Relaxed structures from a DFT study of interstitial H near the interface of Si3N4 on the polar faces of Al0.25Ga0.75N

They can include metastable forms and reference structures, such as a clean host or a free molecule. Learned potentials proposed many of the starting structures, and made any amorphous part.

A periodic cell (Al20Ga55H22N146Si50, charge -1), relaxed in r2SCAN:
293
Lattice="11.4786 0 0 -0.4415 11.4701 0 -0.3003 -0.2072 23.7841" pbc="T T T"
H 7.213 10.352 0.008
N 10.196 1.198 0.465
N 0.041 6.625 0.539
N 9.179 4.407 0.665
N 6.088 5.029 0.745
N 6.986 1.987 0.775
N 3.832 2.717 0.826
N 0.748 3.515 0.834
N 2.118 8.904 0.827
N 10.555 9.683 0.805
N 4.311 11.082 0.776
N 1.632 0.42 0.944
N 3.096 5.81 0.931
N 8.296 7.375 0.897
N 5.234 8.045 0.89
N 7.457 10.43 0.987
Ga 8.742 2.499 1.218
Al 0.395 1.678 1.346
Ga 10.132 7.858 1.312
Al 9.238 10.973 1.289
Ga 6.531 0.289 1.423
Ga 3.358 0.897 1.424
Ga 5.685 3.198 1.384
Ga 2.575 4.101 1.44
Ga 10.951 4.872 1.387
Ga 7.832 5.574 1.42
Al 4.759 6.273 1.429
Ga 1.787 7.054 1.362
Al 0.83 10.191 1.397
Ga 6.978 8.639 1.518
Ga 3.894 9.335 1.482
N 8.771 2.535 3.233
N 9.206 10.951 3.21
N 0.34 1.771 3.259
N 5.645 3.341 3.343
N 10.949 4.862 3.298
N 7.807 5.562 3.347
N 10.084 7.855 3.275
N 0.841 10.088 3.309
N 6.508 0.225 3.365
N 3.475 0.972 3.372
N 2.56 4.076 3.39
N 4.807 6.346 3.356
N 1.721 7.128 3.357
N 6.926 8.627 3.429
N 3.878 9.335 3.407
Ga 1.665 0.461 3.9
Ga 10.074 1.26 3.917
Ga 6.98 2.034 3.918
Ga 9.184 4.305 3.934
Al 3.025 5.849 3.916
Ga 10.524 9.665 3.91
Ga 3.885 2.774 3.974
Ga 0.788 3.538 3.95
Al 6.069 5.077 3.961
Ga -0.048 6.627 3.977
Ga 8.31 7.358 3.957
Al 5.195 8.095 4.003
Al 2.118 8.872 3.984
Ga 7.433 10.448 3.951
Ga 4.324 11.158 4.022
N 6.075 5.074 5.848
N 2.97 5.88 5.844
N 1.662 0.491 5.87
N 10.059 1.26 5.864
N 6.956 1.986 5.888
N 3.866 2.785 5.914
N 0.748 3.583 5.902
N 9.224 4.332 5.885
N -0.053 6.591 5.927
N 8.3 7.386 5.893
N 5.157 8.157 5.884
N 2.135 8.882 5.883
N 10.5 9.679 5.859
N 7.383 10.478 5.9
N 4.337 11.153 5.971
Al 6.512 0.241 6.518
Ga 3.424 0.996 6.543
Ga 0.347 1.775 6.523
Ga 8.728 2.533 6.497
Ga 5.639 3.29 6.526
Ga 2.542 4.089 6.516
Al 10.953 4.84 6.51
Ga 7.842 5.586 6.489
Ga 4.744 6.351 6.522
Al 1.693 7.134 6.499
Ga 10.078 7.897 6.511
Ga 6.942 8.668 6.498
Al 3.857 9.394 6.526
Ga 0.798 10.174 6.529
Ga 9.17 10.949 6.511
N 6.489 0.253 8.419
N 8.713 2.548 8.436
N 10.954 4.846 8.404
N 7.787 5.587 8.422
N 1.692 7.159 8.393
N 10.058 7.935 8.444
N 6.897 8.656 8.442
N 3.87 9.367 8.418
N 9.148 10.963 8.45
N 3.386 1.047 8.495
N 0.362 1.762 8.478
N 5.593 3.323 8.481
N 2.578 4.062 8.476
N 4.789 6.355 8.483
N 0.791 10.24 8.49
Ga 9.166 4.354 9.024
Ga -0.071 6.656 9.033
Ga 8.271 7.392 9.014
Al 5.171 8.133 9.048
Al 1.663 0.518 9.107
Ga 10.042 1.276 9.077
Ga 6.94 2.032 9.083
Al 3.858 2.801 9.092
Ga 0.804 3.572 9.108
Al 6.07 5.069 9.053
Ga 2.978 5.872 9.114
Ga 10.488 9.729 9.128
Ga 7.374 10.443 9.071
Ga 4.261 11.173 9.065
Ga 2.095 8.935 9.161
N 9.169 4.355 10.947
N 6.095 5.031 10.945
N 8.295 7.406 10.921
N 5.149 8.134 10.938
N 1.61 0.583 10.978
N 10.016 1.339 11.018
N 3.86 2.815 10.987
N -0.04 6.713 10.959
N 7.353 10.443 11.028
N 4.206 11.095 11.002
N 7 2.011 11.053
N 0.783 3.578 11.094
N 2.916 5.924 11.07
N 2.076 8.952 11.146
N 10.411 9.787 11.083
Ga 10.943 4.933 11.525
Ga 6.402 0.201 11.591
Al 0.3 1.8 11.593
Al 8.747 2.618 11.566
Ga 5.626 3.251 11.625
Ga 7.829 5.646 11.597
Ga 4.751 6.307 11.582
Ga 10.054 7.953 11.586
Ga 6.937 8.623 11.576
Ga 3.387 1.008 11.671
Al 1.632 7.202 11.718
Al 3.856 9.32 11.667
Ga 9.057 11.064 11.706
Ga 2.567 4.112 11.786
Ga 0.671 10.343 11.871
H 3.566 1.101 13.246
H 0.179 1.657 13.169
N 6.056 -0.012 13.427
N 8.918 2.953 13.376
N 10.819 5.23 13.457
N 8.102 5.78 13.505
N 5.046 6.055 13.465
N 10.009 7.844 13.484
N 7 8.267 13.459
N 1.392 7.318 13.606
N 4.132 8.593 13.619
N 5.559 3.097 13.718
N 2.947 4.266 13.663
N 9 -0.022 13.767
H 6.537 3.341 13.919
H 0.01 4.56 13.879
Si 9.167 4.567 13.942
Si 8.427 7.424 14.011
H 4.368 9.526 13.989
Si -0.2 6.88 14.136
Si 5.542 7.551 14.077
Si 4.559 4.61 14.214
H 0.446 2.664 14.269
Si 0.662 10.793 14.31
H 9.289 10.924 14.299
N 2.118 9.92 14.418
Si 5.591 1.312 14.486
Si 8.834 1.709 14.545
Si 2.51 8.278 14.516
Si 6.942 11.156 14.473
N 0.553 3.396 14.985
H 2.795 10.408 15.002
N 7.258 1.357 15.136
Si 2.188 3.841 15.131
N 1.478 0.792 15.219
N 10.786 10.522 15.45
N 9.227 4.292 15.605
N 10.112 1.787 15.708
N 3.364 2.638 15.693
N 8.514 7.852 15.716
N 4.651 0.391 15.792
N 5.745 7.59 15.79
N 6.608 10.142 15.781
N 4.711 4.758 15.941
N -0.345 6.772 15.876
Si 10.637 3.406 16.02
Si -0.097 0.708 16.057
Si 2.93 1.062 16.134
H 9.096 5.087 16.217
N 2.864 7.919 16.178
N 1.982 5.201 16.26
Si 7.079 8.56 16.303
Si 4.514 3.259 16.831
Si 9.869 7.602 16.751
Si 4.453 7.853 16.837
Si 5.3 10.813 16.799
H 6.439 2.032 16.929
Si 0.536 5.716 17.009
Si 3.481 5.354 17.067
Si -0.09 10.167 17.087
N 1.547 10.278 17.188
N -0.386 4.172 17.463
N 4.362 9.494 17.455
N 5.701 2.313 17.581
Si 2.612 9.153 17.596
H 6.863 6.019 17.688
N 10.463 8.913 17.74
N -0.174 0.28 17.755
N 2.511 1.369 17.764
N 9.448 6.433 17.936
N 6.899 0.086 18.036
N 4.169 6.602 18.01
N 7.149 8.732 18.016
N 3.508 3.958 18.055
H 2.12 0.551 18.212
H 8.779 2.109 18.478
N 0.673 6.69 18.465
Si 7.982 5.972 18.639
Si 7.426 10.326 18.737
Si 2.665 2.706 18.788
Si 10.095 3.851 18.903
Si 5.949 1.234 19.005
N 9.67 2.171 18.966
Si 10.405 0.642 19.195
N 8.387 4.4 19.188
Si 10.618 6.486 19.221
N 2.248 8.727 19.316
N 9.034 10.626 19.337
Si 10.199 9.274 19.427
Si 6.547 8.095 19.58
Si 4.328 6.225 19.716
N 5.009 -0.1 19.819
N 1.311 2.993 19.841
Si 1.665 7.195 19.845
N 10.955 4.945 19.936
N 3.828 2.265 19.963
N 5.471 4.857 20.038
N 7.549 6.832 20.099
N 9.95 7.762 20.145
N 6.429 2.438 20.226
N 2.613 5.785 20.177
N 4.954 7.88 20.169
N 6.68 9.727 20.176
Si 7.135 4.015 20.281
N 2.179 0.278 20.383
N 0.032 9.853 20.427
Si 1.771 10.013 20.44
Si 1.15 4.613 20.483
Si 4.92 3.322 20.601
Si 3.804 0.714 20.652
Si 4.821 9.699 20.676
Si 1.149 1.552 20.908
H -0.339 10.667 20.933
N 11.011 0.902 20.974
Si 8.747 7.364 21.301
N 0.734 7.328 21.442
H 0.205 8.199 21.371
N 3.186 9.857 21.566
Si 7.306 10.068 21.769
N 8.396 0.261 21.994
N 7.367 4.296 22.026
N 0.789 4.801 22.196
N 9.571 6.011 22.206
N 8.252 8.723 22.177
H 7.586 0.808 22.307
N 4.107 0.934 22.331
Si 9.832 1.236 22.333
N 4.522 3.624 22.255
N 5.578 10.136 22.276
N 1.679 2.265 22.4
N 10.12 3.015 22.365
H 5.489 6.129 22.372
Si -0.146 6.216 22.504
Si 8.973 4.391 22.671
Si 5.777 4.736 22.769
Si 4.087 10.82 22.811
Si 3.434 2.398 22.888
Si 0.379 3.322 22.892
H 1.896 8.677 23.589
H 10.196 9.447 23.564
H 7.946 7.339 23.669
H 4.959 7.901 23.653

A periodic cell (Al20Ga55H22N146Si50, net moment 1 μB), relaxed in r2SCAN:
293
Lattice="11.4786 0 0 -0.4415 11.4701 0 -0.3003 -0.2072 23.7841" pbc="T T T"
H 7.256 10.335 0.02
N 10.19 1.189 0.478
N 0.038 6.62 0.537
N 9.168 4.395 0.679
N 6.983 1.974 0.779
N 3.826 2.707 0.831
N 0.743 3.51 0.838
N 6.084 5.018 0.759
N 2.119 8.893 0.834
N 10.557 9.675 0.815
N 4.298 11.073 0.781
N 1.629 0.412 0.943
N 3.096 5.8 0.938
N 8.298 7.365 0.914
N 5.238 8.037 0.901
N 7.461 10.421 1.005
Ga 8.734 2.49 1.242
Ga 10.135 7.851 1.324
Al 9.244 10.962 1.311
Ga 6.528 0.276 1.426
Ga 3.353 0.888 1.437
Al 0.398 1.671 1.356
Ga 5.682 3.184 1.394
Ga 2.573 4.092 1.449
Ga 10.945 4.864 1.395
Ga 7.83 5.566 1.437
Al 4.759 6.264 1.44
Ga 1.786 7.044 1.367
Al 0.834 10.183 1.407
Ga 6.981 8.629 1.533
Ga 3.895 9.324 1.492
N 8.785 2.517 3.249
N 9.223 10.94 3.228
N 0.352 1.756 3.27
N 10.96 4.847 3.307
N 10.1 7.845 3.284
N 0.856 10.079 3.318
N 6.522 0.211 3.371
N 3.485 0.959 3.381
N 5.657 3.326 3.351
N 2.571 4.059 3.397
N 7.821 5.55 3.361
N 4.82 6.333 3.363
N 1.731 7.116 3.363
N 6.943 8.617 3.442
N 3.891 9.324 3.415
Ga 1.679 0.448 3.917
Ga 10.092 1.245 3.939
Ga 6.992 2.019 3.929
Ga 9.198 4.289 3.946
Al 3.037 5.833 3.916
Ga 10.543 9.652 3.924
Ga 3.898 2.759 3.983
Ga 0.8 3.521 3.961
Al 6.083 5.062 3.968
Ga -0.037 6.612 3.984
Ga 8.329 7.348 3.965
Al 5.212 8.084 4.005
Al 2.132 8.86 3.99
Ga 7.451 10.438 3.963
Ga 4.338 11.149 4.029
N 2.992 5.857 5.84
N 1.69 0.471 5.889
N 10.092 1.239 5.891
N 6.983 1.972 5.898
N 3.894 2.765 5.925
N 0.772 3.555 5.916
N 9.251 4.309 5.896
N 6.103 5.058 5.855
N -0.034 6.569 5.935
N 8.334 7.375 5.901
N 5.188 8.148 5.882
N 2.16 8.864 5.89
N 10.534 9.663 5.875
N 7.42 10.469 5.914
N 4.365 11.144 5.98
Al 6.545 0.228 6.525
Ga 8.756 2.51 6.512
Ga 5.667 3.274 6.532
Ga 2.566 4.064 6.516
Al 10.98 4.813 6.518
Ga 7.876 5.573 6.485
Ga 4.767 6.341 6.504
Al 1.716 7.109 6.486
Ga 10.111 7.885 6.525
Ga 6.974 8.657 6.495
Al 3.888 9.382 6.516
Ga 0.829 10.156 6.545
Ga 9.21 10.927 6.537
Ga 3.45 0.979 6.559
Ga 0.381 1.75 6.554
N 6.536 0.239 8.427
N 10.989 4.806 8.415
N 7.837 5.58 8.418
N 1.721 7.118 8.376
N 6.945 8.648 8.438
N 3.916 9.359 8.404
N 3.42 1.028 8.521
N 0.414 1.718 8.524
N 8.75 2.517 8.457
N 5.633 3.314 8.495
N 2.609 4.027 8.477
N 4.817 6.355 8.457
N 10.108 7.929 8.467
N 0.846 10.209 8.518
N 9.215 10.931 8.487
Ga 9.197 4.327 9.024
Al 6.107 5.084 9.015
Ga -0.041 6.62 9.025
Ga 8.316 7.387 9.008
Al 5.219 8.13 9.021
Ga 10.085 1.251 9.107
Ga 6.973 2.014 9.102
Al 3.897 2.783 9.1
Ga 0.841 3.533 9.127
Ga 3.016 5.837 9.078
Ga 2.155 8.879 9.114
Ga 7.428 10.431 9.076
Ga 4.31 11.162 9.057
Al 1.716 0.472 9.161
Ga 10.561 9.709 9.187
N 6.13 5.108 10.888
N -0.019 6.658 10.949
N 8.35 7.42 10.921
N 5.211 8.158 10.908
N 10.064 1.312 11.05
N 3.91 2.803 11.006
N 9.188 4.325 10.951
N 2.961 5.867 11.021
N 7.437 10.442 11.029
N 4.264 11.094 10.992
N 1.685 0.474 11.084
N 7.016 2.007 11.09
N 0.818 3.51 11.127
N 2.184 8.832 11.084
N 10.564 9.768 11.207
Ga 10.967 4.879 11.522
Ga 7.872 5.658 11.548
Ga 4.771 6.355 11.525
Ga 6.461 0.174 11.617
Al 0.349 1.721 11.647
Al 8.777 2.587 11.585
Ga 5.682 3.346 11.567
Ga 10.104 7.919 11.611
Ga 6.989 8.636 11.565
Al 3.929 9.326 11.62
Ga 3.476 0.999 11.693
Al 1.67 7.092 11.675
Ga 9.137 11.035 11.75
Ga 2.602 4.086 11.777
Ga 0.942 10.137 11.871
H 0.234 1.497 13.222
H 3.784 1.074 13.283
N 8.936 2.917 13.395
N 4.866 6.326 13.428
N 5.671 11.159 13.423
N 5.771 3.828 13.503
N 10.788 5.188 13.451
N 8.056 5.755 13.485
N 1.388 7.153 13.547
N 9.983 7.798 13.503
N 6.997 8.324 13.463
H 6.622 4.404 13.621
N 4.023 8.804 13.578
N 2.934 4.311 13.659
N 9.05 -0.06 13.785
N 1.534 9.826 13.823
H -0.024 4.515 13.867
Si 9.145 4.543 13.928
H 4.176 9.752 13.948
H 5.9 2.963 14.038
Si 8.385 7.405 14.014
Si 5.457 7.762 14.048
Si -0.215 6.826 14.121
Si 4.482 4.875 14.177
H 0.429 2.611 14.287
Si 2.372 8.351 14.319
H 9.369 10.939 14.329
Si 5.482 0.94 14.482
Si 8.79 1.664 14.549
Si 7.007 11.029 14.478
N 0.542 3.35 14.995
N 7.212 1.247 15.076
Si 2.175 3.848 15.114
Si 0.866 10.577 15.128
N 1.486 0.777 15.401
N 9.194 4.309 15.596
N 10.644 10.606 15.561
N 3.38 2.654 15.664
N 8.458 7.804 15.73
N 4.577 0.232 15.846
N 10.054 1.801 15.765
N 5.674 7.637 15.759
N 4.657 4.831 15.914
N -0.384 6.762 15.874
N 6.616 10.115 15.851
Si 10.597 3.419 16.014
N 2.801 8.027 16.01
Si -0.144 0.773 16.152
Si 2.995 1.11 16.168
H 9.057 5.105 16.204
N 1.932 5.197 16.257
Si 7.037 8.524 16.338
Si 4.539 3.299 16.774
Si 9.807 7.55 16.761
Si 4.356 7.867 16.767
N 1.279 9.994 16.77
H 6.386 1.955 16.866
Si 5.261 10.746 16.85
Si 0.484 5.704 17.009
Si 3.421 5.341 17.066
Si -0.372 10.166 17.177
N 5.68 2.293 17.526
N 11.052 4.163 17.464
Si 2.501 9.121 17.47
N 4.254 9.469 17.479
H 6.803 6.018 17.703
N 2.569 1.311 17.806
N 10.296 8.879 17.813
N -0.166 0.284 17.88
N 3.508 3.936 18.024
N 9.393 6.399 17.95
N 4.035 6.644 17.964
N 7.089 8.706 18.046
N 6.844 0.065 18.055
H 1.974 0.596 18.197
N 0.598 6.7 18.447
H 8.732 2.098 18.503
Si 7.922 5.96 18.656
Si 2.667 2.695 18.791
Si 7.369 10.31 18.759
Si 10.047 3.845 18.906
Si 5.901 1.243 18.997
N 9.621 2.166 18.993
N 8.343 4.392 19.191
Si 10.56 6.471 19.234
N 2.085 8.808 19.206
Si 10.343 0.649 19.296
N 8.969 10.629 19.385
Si 10.104 9.257 19.516
Si 6.49 8.076 19.605
Si 4.262 6.239 19.686
N 4.964 -0.095 19.814
N 1.29 2.993 19.82
Si 1.595 7.226 19.801
N 10.916 4.933 19.935
N 3.798 2.271 19.985
N 5.415 4.87 20.017
N 2.552 5.813 20.131
N 7.493 6.814 20.122
N 4.881 7.876 20.15
N 6.386 2.448 20.209
N 9.895 7.73 20.182
N 6.625 9.711 20.193
Si 7.101 4.012 20.29
N 2.128 0.284 20.376
Si 1.706 10.029 20.45
Si 1.113 4.615 20.47
N -0.04 9.854 20.477
Si 4.885 3.338 20.607
Si 3.761 0.71 20.655
Si 4.77 9.704 20.667
Si 1.117 1.566 20.912
N 10.976 0.907 21.008
H -0.4 10.671 20.987
Si 8.691 7.336 21.334
N 0.702 7.334 21.42
H 0.166 8.202 21.379
N 3.129 9.849 21.542
Si 7.253 10.059 21.786
N 8.359 0.251 22.025
N 7.341 4.286 22.03
N 0.766 4.801 22.184
N 9.542 5.997 22.222
N 8.201 8.712 22.185
N 4.063 0.919 22.333
N 4.503 3.622 22.264
N 5.521 10.12 22.274
H 7.555 0.794 22.362
Si 9.797 1.232 22.381
N 1.658 2.272 22.397
N 10.098 3.01 22.381
H 5.47 6.118 22.38
Si -0.167 6.215 22.505
Si 8.95 4.377 22.688
Si 5.759 4.729 22.789
Si 4.042 10.808 22.817
Si 3.415 2.393 22.895
Si 0.361 3.325 22.899
H 1.897 8.668 23.596
H 10.205 9.446 23.574
H 7.941 7.326 23.687
H 4.966 7.894 23.664

A periodic cell (Al20Ga55H22N146Si50, charge +1), relaxed in r2SCAN:
293
Lattice="11.4786 0 0 -0.4415 11.4701 0 -0.3003 -0.2072 23.7841" pbc="T T T"
H 7.249 10.337 0.03
N 10.19 1.185 0.483
N 0.039 6.616 0.538
N 9.167 4.39 0.682
N 6.982 1.972 0.794
N 3.824 2.703 0.834
N 0.743 3.507 0.84
N 6.083 5.015 0.761
N 2.12 8.892 0.842
N 10.557 9.673 0.821
N 4.297 11.071 0.79
N 8.298 7.361 0.919
N 5.238 8.036 0.909
N 1.63 0.41 0.957
N 3.095 5.797 0.951
N 7.459 10.419 1.014
Ga 8.735 2.487 1.241
Ga 10.136 7.847 1.322
Al 9.243 10.96 1.313
Ga 6.526 0.273 1.431
Ga 3.354 0.887 1.441
Al 0.396 1.67 1.359
Ga 5.678 3.183 1.395
Ga 2.572 4.087 1.45
Ga 10.945 4.862 1.394
Ga 7.829 5.562 1.436
Al 4.761 6.262 1.441
Ga 1.785 7.042 1.368
Al 0.834 10.181 1.413
Ga 6.981 8.626 1.537
Ga 3.896 9.322 1.498
N 9.223 10.939 3.233
N 0.353 1.757 3.277
N 8.785 2.518 3.254
N 10.961 4.848 3.309
N 10.1 7.844 3.287
N 0.857 10.079 3.328
N 6.521 0.21 3.382
N 3.486 0.96 3.392
N 5.655 3.327 3.359
N 2.572 4.058 3.405
N 7.821 5.549 3.365
N 4.822 6.334 3.369
N 1.731 7.117 3.37
N 6.944 8.617 3.449
N 3.892 9.325 3.426
Ga 1.679 0.449 3.915
Ga 10.09 1.246 3.936
Ga 6.993 2.022 3.922
Ga 9.199 4.29 3.944
Al 3.038 5.834 3.911
Ga 10.542 9.65 3.921
Ga 3.898 2.76 3.986
Ga 0.8 3.523 3.959
Al 6.084 5.064 3.968
Ga -0.036 6.612 3.983
Ga 8.33 7.347 3.964
Al 5.213 8.084 4.007
Al 2.133 8.859 3.991
Ga 7.452 10.437 3.962
Ga 4.337 11.149 4.033
N 2.995 5.86 5.846
N 1.692 0.475 5.903
N 10.092 1.243 5.894
N 6.985 1.977 5.901
N 3.894 2.768 5.94
N 0.772 3.56 5.92
N 9.251 4.313 5.901
N 6.105 5.063 5.861
N -0.033 6.572 5.942
N 8.336 7.377 5.907
N 5.189 8.149 5.891
N 2.163 8.866 5.898
N 10.535 9.663 5.877
N 7.421 10.47 5.921
N 4.364 11.148 5.997
Al 6.55 0.234 6.515
Ga 0.377 1.757 6.545
Ga 8.757 2.515 6.508
Ga 5.673 3.279 6.524
Ga 2.564 4.072 6.51
Al 10.98 4.817 6.517
Ga 7.878 5.576 6.484
Ga 4.768 6.342 6.504
Al 1.717 7.111 6.486
Ga 10.113 7.887 6.522
Ga 6.977 8.657 6.491
Al 3.889 9.381 6.514
Ga 0.828 10.155 6.536
Ga 9.214 10.93 6.528
Ga 3.45 0.984 6.558
N 6.542 0.247 8.427
N 10.992 4.811 8.42
N 7.839 5.587 8.425
N 1.722 7.125 8.382
N 6.947 8.651 8.447
N 3.918 9.358 8.415
N 0.409 1.728 8.524
N 8.749 2.523 8.459
N 5.64 3.323 8.494
N 2.607 4.039 8.482
N 4.819 6.359 8.468
N 10.109 7.932 8.473
N 0.845 10.208 8.518
N 9.223 10.937 8.482
N 3.423 1.036 8.564
Ga 9.199 4.332 9.021
Al 6.112 5.088 9.019
Ga -0.04 6.623 9.025
Ga 8.322 7.39 9.002
Al 5.222 8.128 9.02
Ga 4.334 11.151 9.024
Al 1.688 0.471 9.127
Ga 10.08 1.257 9.103
Ga 6.976 2.025 9.1
Al 3.91 2.82 9.075
Ga 0.84 3.542 9.129
Ga 3.017 5.847 9.08
Ga 2.152 8.881 9.116
Ga 7.441 10.439 9.051
Ga 10.56 9.711 9.183
N 6.132 5.103 10.897
N 8.353 7.431 10.934
N 5.218 8.165 10.926
N 10.065 1.316 11.049
N 3.925 2.829 11.019
N 9.188 4.335 10.951
N 2.967 5.876 11.03
N -0.017 6.664 10.953
N 7.451 10.451 11.005
N 4.281 11.098 11.008
N 1.682 0.476 11.085
N 7.018 2.007 11.092
N 0.823 3.517 11.137
N 2.191 8.839 11.091
N 10.572 9.778 11.211
Ga 3.479 1.017 11.355
Ga 10.964 4.886 11.53
Ga 7.877 5.664 11.538
Ga 4.777 6.349 11.528
Ga 6.998 8.652 11.495
Ga 6.495 0.189 11.618
Al 8.783 2.596 11.592
Ga 5.712 3.345 11.622
Ga 10.118 7.929 11.614
Al 3.926 9.324 11.641
Al 0.337 1.736 11.656
Al 1.67 7.097 11.68
Ga 2.589 4.111 11.803
Ga 9.148 11.046 11.759
Ga 0.941 10.126 11.893
H 0.233 1.461 13.217
N 8.919 2.917 13.39
N 4.924 6.325 13.432
N 5.742 11.058 13.396
N 5.829 3.843 13.537
N 10.762 5.195 13.452
N 8.043 5.821 13.484
N 10.008 7.828 13.513
N 7.036 8.532 13.529
H 4.641 1.543 13.556
H 6.598 4.534 13.565
N 1.385 7.146 13.55
N 4.01 8.798 13.598
N 2.951 4.324 13.669
N 1.542 9.829 13.824
N 8.492 11.306 13.786
H -0.067 4.508 13.881
Si 9.107 4.548 13.926
Si 8.44 7.429 14.05
H 4.126 9.74 13.993
H 6.189 3.067 14.131
Si -0.212 6.816 14.134
Si 5.415 7.764 14.093
Si 4.513 4.856 14.202
Si 7.029 10.307 14.169
H 0.408 2.601 14.274
Si 2.35 8.34 14.341
H 9.299 10.946 14.345
Si 5.612 0.821 14.473
Si 8.601 1.642 14.547
N 6.988 1.634 15.012
N 0.517 3.338 14.984
Si 2.163 3.834 15.118
Si 0.855 10.581 15.129
N 1.471 0.779 15.384
N 10.633 10.591 15.547
N 9.165 4.325 15.588
N 9.972 1.772 15.717
N 3.379 2.648 15.653
N 8.464 7.817 15.748
N 4.594 0.206 15.795
N 5.678 7.62 15.778
N 6.621 10.083 15.811
N 4.657 4.827 15.93
N -0.39 6.752 15.878
Si 10.543 3.39 15.991
N 2.794 8.016 16.014
Si -0.197 0.769 16.122
Si 2.999 1.099 16.146
H 9.051 5.114 16.21
N 1.919 5.18 16.256
Si 7.036 8.503 16.395
H 6.346 1.958 16.832
Si 4.533 3.283 16.779
Si 9.821 7.549 16.783
Si 4.345 7.855 16.786
N 1.275 9.993 16.762
Si 5.272 10.742 16.817
Si 0.467 5.673 17.012
Si 3.407 5.326 17.075
Si -0.379 10.173 17.173
N 11.019 4.136 17.444
N 5.652 2.26 17.532
Si 2.498 9.127 17.476
N 4.257 9.466 17.464
H 6.797 6.023 17.712
N 2.583 1.286 17.791
N 10.304 8.88 17.818
N -0.189 0.291 17.858
N 6.845 0.042 18.035
N 3.493 3.92 18.023
N 9.387 6.395 17.955
N 4.024 6.632 17.97
N 7.093 8.695 18.075
H 1.983 0.571 18.173
N 0.59 6.681 18.443
H 8.714 2.083 18.502
Si 7.916 5.954 18.666
Si 2.663 2.67 18.786
Si 7.367 10.305 18.775
Si 10.032 3.829 18.9
Si 5.897 1.226 18.985
N 9.6 2.154 18.996
N 8.335 4.384 19.189
Si 10.556 6.456 19.241
N 2.079 8.8 19.203
Si 10.335 0.644 19.293
N 8.969 10.62 19.389
Si 10.105 9.25 19.524
Si 6.487 8.067 19.634
Si 4.257 6.224 19.695
N 4.965 -0.108 19.815
N 1.284 2.976 19.811
Si 1.591 7.213 19.795
N 10.911 4.913 19.927
N 3.79 2.259 19.988
N 5.411 4.858 20.015
N 2.547 5.799 20.127
N 7.492 6.803 20.135
N 6.382 2.432 20.204
N 9.892 7.721 20.184
N 4.875 7.867 20.156
N 6.622 9.706 20.206
Si 7.098 3.995 20.29
N 2.127 0.274 20.372
Si 1.109 4.598 20.465
N -0.042 9.847 20.482
Si 1.703 10.02 20.453
Si 4.881 3.325 20.605
Si 3.761 0.699 20.656
Si 4.766 9.7 20.676
Si 1.115 1.556 20.91
N 10.973 0.9 21.005
H -0.401 10.666 20.99
Si 8.693 7.329 21.343
N 0.7 7.323 21.413
H 0.165 8.192 21.377
N 3.126 9.841 21.546
Si 7.25 10.053 21.799
N 8.357 0.244 22.031
N 7.34 4.273 22.031
N 0.764 4.79 22.18
N 9.544 5.989 22.224
N 8.201 8.705 22.192
N 4.059 0.91 22.335
N 4.503 3.612 22.264
N 5.517 10.111 22.284
H 7.551 0.794 22.352
Si 9.796 1.226 22.38
N 1.655 2.262 22.396
N 10.096 3.002 22.384
H 5.47 6.11 22.38
Si -0.165 6.206 22.503
Si 8.948 4.369 22.687
Si 5.758 4.721 22.788
Si 4.038 10.802 22.824
Si 3.412 2.386 22.895
Si 0.359 3.316 22.899
H 1.899 8.669 23.605
H 10.21 9.445 23.58
H 7.939 7.325 23.693
H 4.966 7.896 23.672
